Relaxed structures: Al0.0625Ga0.9375As0.4375Sb0.5625/In0.0625Al0.9375As on InP(001)

Each layer is strained to the substrate's lattice, and an alloy is one quasirandom cell.

A superlattice of the two layers (Al24As35Ga22In2Sb13), relaxed in r2SCAN:
96
Lattice="8.3226 0 0 0 8.3226 0 0 0 34.2794" pbc="T T T"
Ga 0.005 4.161 0.736
Ga 4.157 4.196 0.748
Ga 0.094 0.003 0.779
Ga 4.083 8.297 0.752
As 2.103 8.304 2.236
Sb 6.235 8.312 2.245
Sb 2.085 4.174 2.311
Sb 6.237 4.181 2.312
Al 2.175 1.943 3.724
Ga 6.15 2.051 3.812
Ga 2.084 6.357 3.781
Ga 6.245 6.283 3.872
As 4.14 2.021 5.215
As 0.018 6.314 5.212
As 4.146 6.291 5.202
Sb 0.012 2.038 5.25
Ga 4.146 4.164 6.498
Ga 0.012 4.292 6.597
Ga 4.162 8.306 6.675
Ga 8.318 8.221 6.778
Sb 2.111 4.191 8.116
Sb 6.211 4.192 8.116
As 2.108 8.277 8.101
As 6.211 8.277 8.107
Ga 2.081 1.965 9.507
Ga 6.244 1.953 9.535
Ga 2.176 6.343 9.62
Ga 6.14 6.357 9.643
Sb 0.019 2.008 11.111
Sb 4.147 2.022 11.09
Sb 0.011 6.298 11.122
As 4.143 6.324 11.082
Ga 4.159 4.287 12.439
Ga -0.001 4.153 12.606
Ga 4.089 8.215 12.655
Ga 0.11 8.314 12.787
Sb 2.147 4.176 14.085
Sb 6.175 4.193 14.096
As 2.143 8.268 14.192
Sb 6.215 8.281 14.196
Al 2.235 1.987 15.573
Ga 6.079 2.1 15.656
Ga 2.113 6.276 15.676
Ga 6.224 6.208 15.772
Sb 0.01 2.167 16.983
As 0.027 6.155 17.052
As 4.129 2.069 17.157
As 4.144 6.246 17.15
Al 4.138 4.169 18.521
Al 4.159 8.312 18.541
Al 0.021 4.246 18.579
In 8.319 8.258 18.585
As 2.095 4.179 19.947
As 6.226 4.181 19.906
As 2.188 8.317 20.02
As 6.129 8.315 20.016
Al 2.094 2.097 21.321
Al 6.225 2.105 21.306
Al 2.11 6.235 21.345
Al 6.209 6.227 21.332
As 4.163 2.097 22.691
As 8.318 2.084 22.663
As 4.163 6.233 22.723
As 8.318 6.244 22.667
Al 8.319 0.004 24.04
Al 8.32 4.164 24.037
Al 4.162 0.009 24.055
Al 4.16 4.158 24.053
As 2.076 0.005 25.419
As 6.244 0.005 25.418
As 2.087 4.162 25.395
As 6.233 4.162 25.394
Al 2.093 2.099 26.77
Al 6.227 2.097 26.765
Al 2.094 6.229 26.768
Al 6.227 6.231 26.763
As 8.318 2.182 28.076
As 8.319 6.147 28.08
As 4.164 2.085 28.161
As 4.164 6.243 28.16
Al 4.162 0.003 29.536
In 8.322 0.007 29.535
Al 4.17 4.164 29.539
Al 8.315 4.161 29.534
As 2.079 4.16 30.891
As 6.245 4.16 30.934
As 2.179 0.006 30.989
As 6.144 0.007 30.996
Al 2.102 2.107 32.294
Al 6.224 2.086 32.33
Al 2.087 6.221 32.277
Al 6.236 6.243 32.311
As 0.021 2.073 33.648
As 4.144 6.235 33.638
As 0.019 6.253 33.648
As 4.144 2.097 33.689
